Relaxed structures: Cs2ThI6

In Cs2ThI6, one I atom in 18 was replaced by Cl or Br. All runs used one cell of 27 atoms, in which the atoms and the lattice relaxed.

Cl substituting for I in Cs2ThI6 (P-3m1), 1 in 18, relaxed in HSE06:
27
Lattice="4.4861 -7.3515 -7.1815 -8.3937 0.1206 -6.9554 4.4575 7.543 -7.4015" pbc="T T T"
Th 0.537 0.332 -21.512
I 0.459 -2.276 -16.153
I -1.693 1.568 -16.164
Cl 2.454 1.329 -15.735
Th 0.457 0.255 -14.411
Cs 4.597 2.657 -12.926
I 6.761 -1.063 -12.832
Cs 0.421 -4.67 -12.721
I -1.803 -0.999 -12.732
Cs -3.839 2.69 -12.692
I 2.538 -1.096 -12.59
I 0.403 2.753 -12.616
I -1.762 6.426 -12.596
I -3.862 -4.705 -12.36
I 4.448 5.04 -9.119
I -1.978 1.374 -8.96
I 2.251 -6.07 -8.864
I 0.035 -2.48 -8.916
Cs 4.479 -2.403 -8.92
I 2.402 1.268 -8.907
Cs 0.167 5.043 -8.879
Cs -4.17 -2.316 -8.661
I -6.245 1.4 -8.694
Th 0.165 0.065 -7.2
I 2.311 -1.255 -5.462
I 0.201 2.599 -5.478
I -2.035 -1.095 -5.437

Cl substituting for I in Cs2ThI6 (P-3m1), 1 in 18, relaxed in PBEsol:
27
Lattice="4.2348 -7.2255 -6.8271 -8.2705 0.0641 -6.7742 4.1714 7.2439 -6.8843" pbc="T T T"
I 0.174 -2.425 -15.416
I -2.013 1.356 -15.423
Cl 2.121 1.207 -15.081
Th 0.177 0.104 -13.72
Cs 0.131 -4.711 -12.076
Cs 4.186 2.424 -12.106
Cs -4.034 2.462 -12.057
I -2.023 -1.152 -12.006
I 6.275 -1.244 -11.963
I -4.01 -4.653 -11.86
I 2.267 -1.204 -11.93
I 0.097 2.579 -11.944
I -1.923 6.112 -11.927
I 2.21 1.226 -8.563
I -2.121 1.259 -8.577
I 4.185 4.757 -8.593
I 1.997 -5.989 -8.502
I -0.06 -2.533 -8.544
Cs 4.244 -2.394 -8.465
I -6.154 1.339 -8.529
Cs 0.037 4.826 -8.45
Cs -4.131 -2.327 -8.406
Th 4.225 -7.207 -6.818
Th 0.03 -0.006 -6.846
I 2.193 -1.267 -5.13
I -2.113 -1.193 -5.074
I 0.03 2.502 -5.134

Cl substituting for I in Cs2ThI6 (P-3m1), 1 in 18, relaxed in r2SCAN:
27
Lattice="4.393 -7.3548 -7.0033 -8.4045 0.0951 -6.8722 4.3365 7.4472 -7.1342" pbc="T T T"
I 0.306 -2.379 -15.79
I -1.888 1.466 -15.801
Cl 2.282 1.268 -15.429
Th 0.303 0.174 -14.069
Th -4.02 -7.24 -13.854
Cs 4.405 2.545 -12.455
I 6.554 -1.182 -12.386
I -1.946 -1.093 -12.368
Cs 0.27 -4.746 -12.344
I 2.414 -1.162 -12.26
Cs -3.997 2.592 -12.314
I 0.241 2.685 -12.282
I -1.872 6.325 -12.24
I -3.968 -4.726 -12.096
I 4.345 4.932 -8.85
I -2.073 1.323 -8.776
I 2.135 -6.081 -8.681
I -0.019 -2.537 -8.736
Cs 4.395 -2.422 -8.743
I 2.32 1.259 -8.736
Cs 0.09 4.99 -8.719
Cs -4.18 -2.354 -8.594
I -6.25 1.384 -8.62
Th 0.093 0.025 -7.024
I 2.266 -1.276 -5.291
I 0.105 2.567 -5.298
I -2.096 -1.159 -5.249

Br substituting for I in Cs2ThI6 (P-3m1), 1 in 18, relaxed in HSE06:
27
Lattice="4.4098 -7.4032 -7.1697 -8.4851 0.0661 -7.0349 4.3899 7.501 -7.2854" pbc="T T T"
Th 0.308 0.176 -21.469
I 0.264 -2.396 -16.095
I -1.904 1.431 -16.106
Br 2.34 1.284 -15.869
Th 0.268 0.14 -14.368
Cs 4.465 2.573 -12.799
Cs 0.242 -4.807 -12.701
I 6.619 -1.162 -12.705
I -1.964 -1.113 -12.665
Cs -4.039 2.586 -12.678
I 2.389 -1.174 -12.577
I 0.239 2.648 -12.598
I -1.911 6.323 -12.567
I -4.04 -4.812 -12.438
I 4.384 4.99 -9.003
I 2.19 -6.128 -8.86
I 0.005 -2.511 -8.897
I -2.069 1.319 -8.927
I 2.309 1.254 -8.894
Cs 4.411 -2.442 -8.849
I -6.325 1.338 -8.771
Cs 0.086 5.03 -8.824
Cs -4.217 -2.408 -8.708
Th 0.09 0.03 -7.177
I 0.111 2.561 -5.452
I 2.254 -1.268 -5.442
I -2.101 -1.167 -5.419

Br substituting for I in Cs2ThI6 (P-3m1), 1 in 18, relaxed in PBEsol:
27
Lattice="4.2089 -7.2331 -6.8251 -8.3063 0.0364 -6.796 4.1693 7.2374 -6.8534" pbc="T T T"
I 0.098 -2.464 -15.393
I -2.08 1.309 -15.401
Br 2.137 1.22 -15.218
Th 0.105 0.06 -13.697
Th -4.102 -7.186 -13.611
Cs 4.172 2.413 -12.074
Cs 0.065 -4.766 -12.047
I -2.081 -1.19 -11.978
Cs -4.096 2.435 -12.047
I -4.074 -4.693 -11.88
I 6.236 -1.254 -11.936
I 2.221 -1.222 -11.928
I 0.058 2.541 -11.939
I -1.963 6.059 -11.916
I -2.144 1.249 -8.563
I 2.186 1.231 -8.555
I 4.178 4.746 -8.563
I 1.996 -5.992 -8.51
I -0.046 -2.525 -8.543
I -6.174 1.301 -8.537
Cs -4.142 -2.377 -8.419
Cs 4.214 -2.406 -8.446
Cs 0.01 4.837 -8.437
Th 0.013 -0.007 -6.836
I 2.177 -1.265 -5.119
I -2.135 -1.218 -5.079
I 0.01 2.497 -5.119

Br substituting for I in Cs2ThI6 (P-3m1), 1 in 18, relaxed in r2SCAN:
27
Lattice="4.3371 -7.387 -6.9986 -8.4736 0.0501 -6.9295 4.3002 7.4232 -7.0589" pbc="T T T"
Th 0.16 0.098 -20.97
I 0.163 -2.464 -15.752
I -2.033 1.369 -15.764
Br 2.23 1.25 -15.566
Th 0.167 0.09 -14.04
Cs 4.328 2.498 -12.375
Cs 0.132 -4.846 -12.31
I -2.061 -1.172 -12.322
I 2.308 -1.214 -12.255
I 6.457 -1.238 -12.308
Cs -4.13 2.523 -12.306
I 0.131 2.61 -12.274
I -4.101 -4.803 -12.162
I -1.975 6.239 -12.232
I -2.135 1.289 -8.752
I 4.306 4.9 -8.776
I 2.098 -6.116 -8.686
I -0.031 -2.549 -8.726
Cs 4.34 -2.45 -8.704
I -6.306 1.329 -8.671
I 2.256 1.252 -8.729
Cs 0.035 4.977 -8.69
Cs -4.216 -2.423 -8.636
Th 0.042 0.007 -7.008
I 2.227 -1.283 -5.279
I 0.047 2.545 -5.279
I -2.145 -1.209 -5.244
